Relaxed point defects in Cd2ZnMgTe4 (I-4)

Each is one defect in a periodic cell, named by the atoms that it adds and removes. Nearby atoms may have rearranged, and its site needn't be the most stable one. Unless it was free, the lattice is the bulk crystal's, which may come from another functional.

One interstitial H atom (Cd8HMg4Te16Zn4, net moment 1 μB), relaxed in r2SCAN with the lattice free:
33
Lattice="6.4674 6.4693 0.0741 6.4266 -6.4284 -0.0004 19.2675 -0.013 -12.8261" pbc="T T T"
H 23.401 4.143 -12.261
Te 23.967 -1.686 -11.264
Te 21.061 1.759 -11.258
Te 27.396 1.663 -11.242
Te 17.934 -1.296 -10.88
Mg 22.525 0.04 -9.604
Cd 19.301 3.255 -9.606
Cd 19.426 -3.243 -9.491
Mg 16.032 0.149 -9.495
Te 17.734 -4.935 -7.991
Te 14.365 -1.498 -7.992
Te 20.929 -1.465 -7.864
Te 17.765 1.615 -7.865
Cd 16.049 -3.216 -6.471
Zn 12.854 0.014 -6.401
Zn 19.316 0.044 -6.369
Cd 16.144 3.296 -6.25
Te 14.361 -4.866 -4.877
Te 17.759 -1.559 -4.914
Te 11.375 -1.503 -4.79
Te 14.367 1.561 -4.836
Mg 12.868 -3.218 -3.179
Cd 16.061 -0.055 -3.23
Cd 9.622 0.032 -3.181
Mg 12.802 3.221 -3.219
Te 7.973 -1.694 -1.662
Te 4.74 1.601 -1.669
Te 11.188 1.717 -1.498
Te 8.089 4.738 -1.494
Zn 9.557 -3.276 -0.258
Cd 6.548 -6.296 -0.02
Cd 6.395 -0.004 0.008
Zn 9.66 3.248 0.063
